Relaxed structures: Cc Cu2GeS3(010) on I41/amd TiO2(101)

2 cells of Cu2GeS3(010) on 4 of TiO2(101), with [101] along [010]; the film is strained by +1.8% and −1.9% in the plane and +0.4% along its normal. The learned potential PET-MAD placed the film on the substrate, for up to three pairs of terminations. DFT then relaxed up to 6 Å on each side of the interface, with the rest of the substrate held and the rest of the film rigid, and the same atoms of each slab alone.

The interface (32 Cu, 16 Ge, 96 O, 48 S and 48 Ti atoms), relaxed in r2SCAN+rVV10:
240
Lattice="-7.5706 0 0 0 -10.2416 0 0 0 56" pbc="T T F"
O -3.79 -9.292 6.891
O -0.004 -9.292 6.891
O -5.682 -4.171 6.891
O -1.897 -4.171 6.891
O -5.68 -7.179 7.524
O -1.895 -7.179 7.524
O -3.788 -2.058 7.524
O -0.002 -2.058 7.524
Ti -3.789 -7.681 7.746
Ti -0.004 -7.681 7.746
Ti -5.682 -2.56 7.746
Ti -1.896 -2.56 7.746
O -3.788 -5.726 8.296
O -0.003 -5.726 8.296
Ti -5.687 -5.349 8.314
Ti -1.901 -5.349 8.314
O -5.681 -0.605 8.296
O -1.896 -0.605 8.296
Ti -3.794 -0.228 8.314
Ti -0.009 -0.228 8.314
O -3.787 -8.616 9.255
O -0.002 -8.616 9.255
O -5.68 -3.495 9.255
O -1.895 -3.495 9.255
O -5.679 -5.74 10.353
O -1.894 -5.74 10.353
O -3.787 -0.619 10.353
O -0.001 -0.619 10.353
Ti -7.567 -9.104 11.15
Ti -3.781 -9.104 11.15
Ti -5.674 -3.983 11.15
Ti -1.889 -3.983 11.15
O -5.678 -8.701 11.276
O -1.893 -8.701 11.276
O -3.785 -3.581 11.276
O 0 -3.581 11.276
O -3.785 -7.223 11.831
O 0 -7.223 11.831
O -5.678 -2.102 11.831
O -1.893 -2.102 11.831
Ti -5.678 -6.856 11.977
Ti -1.893 -6.856 11.977
Ti -3.785 -1.735 11.977
Ti 0 -1.735 11.977
O -3.785 -10.133 12.711
O 0 -10.133 12.711
O -5.678 -5.012 12.711
O -1.893 -5.012 12.711
O -5.678 -7.189 13.882
O -1.893 -7.189 13.882
O -3.785 -2.068 13.882
O 0 -2.068 13.882
Ti -5.678 -5.345 14.615
Ti -1.893 -5.345 14.615
Ti -3.785 -0.224 14.615
Ti 0 -0.224 14.615
O -5.678 -10.099 14.761
O -1.893 -10.099 14.761
O -3.785 -4.978 14.761
O 0 -4.978 14.761
O -3.785 -8.622 15.349
O 0 -8.622 15.349
O -5.678 -3.501 15.349
O -1.893 -3.501 15.349
Ti -5.678 -8.255 15.495
Ti -1.893 -8.255 15.495
Ti -3.785 -3.134 15.495
Ti 0 -3.134 15.495
O -5.678 -6.411 16.228
O -1.893 -6.411 16.228
O -3.785 -1.291 16.228
O 0 -1.291 16.228
O -5.678 -8.588 17.399
O -1.893 -8.588 17.399
O -3.785 -3.467 17.399
O 0 -3.467 17.399
Ti -5.678 -6.744 18.133
Ti -1.893 -6.744 18.133
Ti -3.785 -1.623 18.133
Ti 0 -1.623 18.133
O -3.785 -6.377 18.279
O 0 -6.377 18.279
O -5.678 -1.256 18.279
O -1.893 -1.256 18.279
O -3.785 -10.021 18.866
O 0 -10.021 18.866
O -5.678 -4.9 18.866
O -1.893 -4.9 18.866
Ti -5.678 -9.654 19.012
Ti -1.893 -9.654 19.012
Ti -3.785 -4.533 19.012
Ti 0 -4.533 19.012
O -5.678 -7.81 19.745
O -1.893 -7.81 19.745
O -3.785 -2.69 19.745
O 0 -2.69 19.745
O -5.678 -9.987 20.916
O -1.893 -9.987 20.916
O -3.785 -4.866 20.916
O 0 -4.866 20.916
Ti -5.678 -8.143 21.65
Ti -1.893 -8.143 21.65
Ti -3.785 -3.022 21.65
Ti 0 -3.022 21.65
O -3.796 -7.78 21.796
O -0.015 -7.769 21.793
O -5.669 -2.658 21.795
O -1.878 -2.65 21.795
O -5.698 -6.302 22.39
O -1.901 -6.307 22.381
O -7.563 -1.188 22.381
O -3.767 -1.18 22.389
Ti -3.798 -5.92 22.512
Ti -0.016 -5.938 22.509
Ti -5.667 -0.799 22.511
Ti -1.878 -0.817 22.512
O -5.752 -9.22 23.248
O -3.719 -4.099 23.247
O -1.919 -9.221 23.258
O -7.542 -4.103 23.258
O -3.836 -6.279 24.398
O -5.628 -1.16 24.399
O -0.084 -6.263 24.475
O -1.812 -1.139 24.474
Ti -2.008 -9.526 25.13
Ti -7.458 -4.402 25.131
Ti -5.737 -9.561 25.19
O -3.855 -9.178 25.23
Ti -3.729 -4.443 25.189
O -5.612 -4.059 25.235
O -0.076 -9.139 25.321
O -1.821 -4.018 25.31
O -5.76 -7.689 25.937
O -7.477 -2.599 25.949
O -3.71 -2.572 25.942
O -1.989 -7.719 25.952
Ti -0.064 -7.332 26.031
Ti -3.852 -7.233 26.032
Ti -1.835 -2.217 26.037
Ti -5.613 -2.111 26.03
O -3.697 -5.539 26.751
O -5.771 -0.419 26.751
O -7.386 -5.503 26.858
O -2.085 -0.384 26.857
S -4.181 -8.383 28.274
S -5.295 -3.26 28.295
Ge -2.346 -9.673 28.398
S -0.479 -8.402 28.428
Ge -7.141 -4.548 28.401
S -1.441 -3.275 28.399
Cu -6.095 -9.64 28.521
Cu -3.38 -4.519 28.526
Cu -4.808 -7.166 30.106
S -6.668 -5.853 30.131
Cu -4.696 -2.03 30.143
S -2.806 -0.725 30.138
S -2.899 -5.915 30.241
Cu -0.947 -1.996 30.222
S -6.606 -0.79 30.234
Cu -0.972 -7.111 30.251
Ge -6.533 -9.719 32.002
Cu -2.918 -9.705 32.029
S -4.778 -8.381 32.025
Cu -6.633 -4.594 32.022
Ge -2.71 -4.598 32.003
S -4.693 -3.349 32.039
S -0.967 -8.483 32.08
S -0.928 -3.29 32.072
Cu -4.779 -7.161 33.939
S -2.833 -5.914 33.908
S -6.642 -5.835 33.932
Cu -0.994 -2.04 33.939
S -6.618 -0.793 33.908
S -2.856 -0.714 33.932
Ge -0.845 -7.154 33.966
Ge -4.63 -2.033 33.966
Cu -6.646 -9.691 35.764
Cu -2.862 -9.69 35.814
S -4.747 -8.432 35.823
S -0.961 -8.436 35.757
Cu -6.647 -4.569 35.814
Cu -2.861 -4.57 35.764
S -4.746 -3.315 35.757
S -0.961 -3.311 35.823
Ge -4.633 -7.155 37.616
Cu -0.997 -7.161 37.636
S -2.858 -5.837 37.647
Cu -4.782 -2.04 37.636
Ge -0.847 -2.035 37.616
S -6.644 -0.716 37.647
S -6.62 -5.912 37.672
S -2.835 -0.791 37.672
Cu -6.672 -9.721 39.549
S -4.726 -8.475 39.518
S -0.964 -8.395 39.542
Cu -2.886 -4.6 39.549
S -0.94 -3.354 39.518
S -4.749 -3.274 39.542
Ge -2.737 -9.715 39.576
Ge -6.523 -4.594 39.576
Cu -4.753 -7.13 41.374
Cu -0.969 -7.13 41.424
S -6.639 -5.875 41.367
S -2.854 -5.871 41.433
Cu -4.755 -2.009 41.424
Cu -0.968 -2.009 41.374
S -6.639 -0.75 41.433
S -2.854 -0.754 41.367
Ge -6.525 -9.716 43.226
Cu -2.889 -9.721 43.246
Cu -6.674 -4.601 43.246
Ge -2.74 -4.595 43.226
S -0.942 -8.472 43.282
S -4.751 -8.397 43.257
S -4.728 -3.351 43.282
S -0.966 -3.276 43.257
Cu -4.784 -7.145 45.149
S -2.825 -5.906 45.137
Cu -0.999 -2.025 45.149
S -6.61 -0.785 45.137
Ge -0.844 -7.169 45.185
S -6.658 -5.827 45.157
Ge -4.629 -2.048 45.185
S -2.873 -0.706 45.157
Cu -6.618 -9.72 47.049
S -0.967 -8.441 46.973
Cu -2.833 -4.599 47.049
S -4.752 -3.32 46.973
Cu -2.858 -9.776 47.121
S -4.721 -8.423 47.057
Cu -6.643 -4.655 47.121
S -0.936 -3.302 47.057
Cu -0.947 -6.665 48.347
Cu -4.733 -1.544 48.347
Ge -4.753 -6.738 48.448
Ge -0.967 -1.617 48.448
S -2.901 -5.778 49.037
S -6.687 -0.658 49.037
S -6.586 -5.804 49.121
S -2.801 -0.683 49.121

The strained slab of Cc Cu2GeS3(010) alone (32 Cu, 16 Ge and 48 S atoms), relaxed in r2SCAN+rVV10:
96
Lattice="-7.5706 0 0 0 -10.2416 0 0 0 34.56" pbc="T T F"
S -4.721 -8.382 6.757
S -0.997 -8.351 6.838
S -0.937 -3.261 6.756
S -4.783 -3.23 6.838
Ge -2.868 -9.275 7.482
Cu -6.633 -9.242 7.513
Ge -6.655 -4.153 7.482
Cu -2.849 -4.121 7.513
Cu -4.733 -7.226 8.729
Cu -0.947 -2.106 8.729
Cu -0.958 -7.161 8.8
S -6.616 -5.89 8.822
Cu -4.742 -2.04 8.8
S -2.829 -0.769 8.822
S -2.865 -5.887 8.909
S -6.649 -0.767 8.909
Ge -6.523 -9.735 10.701
Cu -2.896 -9.724 10.715
S -0.939 -8.477 10.738
S -4.763 -8.397 10.716
Cu -6.681 -4.604 10.715
Ge -2.738 -4.614 10.701
S -4.724 -3.357 10.738
S -0.978 -3.276 10.716
Cu -4.791 -7.175 12.629
S -2.845 -5.929 12.598
S -6.654 -5.849 12.622
Cu -1.006 -2.054 12.629
S -6.63 -0.808 12.598
S -2.868 -0.729 12.622
Ge -0.857 -7.169 12.656
Ge -4.642 -2.048 12.656
S -0.973 -8.45 14.447
S -4.758 -3.329 14.447
Cu -6.658 -9.705 14.454
Cu -2.874 -9.705 14.504
S -4.759 -8.446 14.512
Cu -6.659 -4.584 14.504
Cu -2.872 -4.584 14.454
S -0.973 -3.325 14.512
Ge -4.644 -7.17 16.306
Cu -1.008 -7.176 16.326
S -2.87 -5.851 16.337
Cu -4.794 -2.055 16.326
Ge -0.859 -2.049 16.306
S -6.655 -0.731 16.337
S -6.632 -5.926 16.362
S -2.847 -0.805 16.362
Cu -6.683 -9.736 18.238
S -4.737 -8.489 18.208
S -0.976 -8.41 18.232
Cu -2.898 -4.615 18.238
S -0.952 -3.368 18.208
S -4.761 -3.289 18.232
Ge -2.749 -9.729 18.265
Ge -6.535 -4.608 18.265
Cu -4.765 -7.145 20.064
Cu -0.981 -7.144 20.114
S -6.651 -5.89 20.057
S -2.866 -5.886 20.122
Cu -4.766 -2.023 20.114
Cu -0.98 -2.024 20.064
S -6.651 -0.765 20.122
S -2.865 -0.769 20.057
Ge -6.537 -9.73 21.916
Cu -2.901 -9.736 21.936
S -4.763 -8.412 21.946
Cu -6.686 -4.615 21.936
Ge -2.752 -4.61 21.916
S -0.977 -3.291 21.946
S -0.954 -8.487 21.972
S -4.74 -3.366 21.972
Cu -4.796 -7.16 23.838
S -2.837 -5.92 23.827
S -6.67 -5.841 23.846
Cu -1.011 -2.039 23.838
S -6.622 -0.799 23.827
S -2.884 -0.72 23.846
Ge -0.856 -7.183 23.875
Ge -4.641 -2.062 23.875
Cu -6.63 -9.735 25.739
S -0.979 -8.455 25.662
S -4.733 -8.437 25.747
Cu -2.845 -4.614 25.739
S -4.764 -3.335 25.662
S -0.948 -3.317 25.747
Cu -2.87 -9.791 25.811
Cu -6.655 -4.67 25.811
Cu -0.959 -6.68 27.036
Cu -4.744 -1.559 27.036
Ge -4.764 -6.753 27.138
Ge -0.979 -1.632 27.138
S -2.913 -5.793 27.726
S -6.699 -0.672 27.726
S -6.598 -5.818 27.811
S -2.813 -0.698 27.811
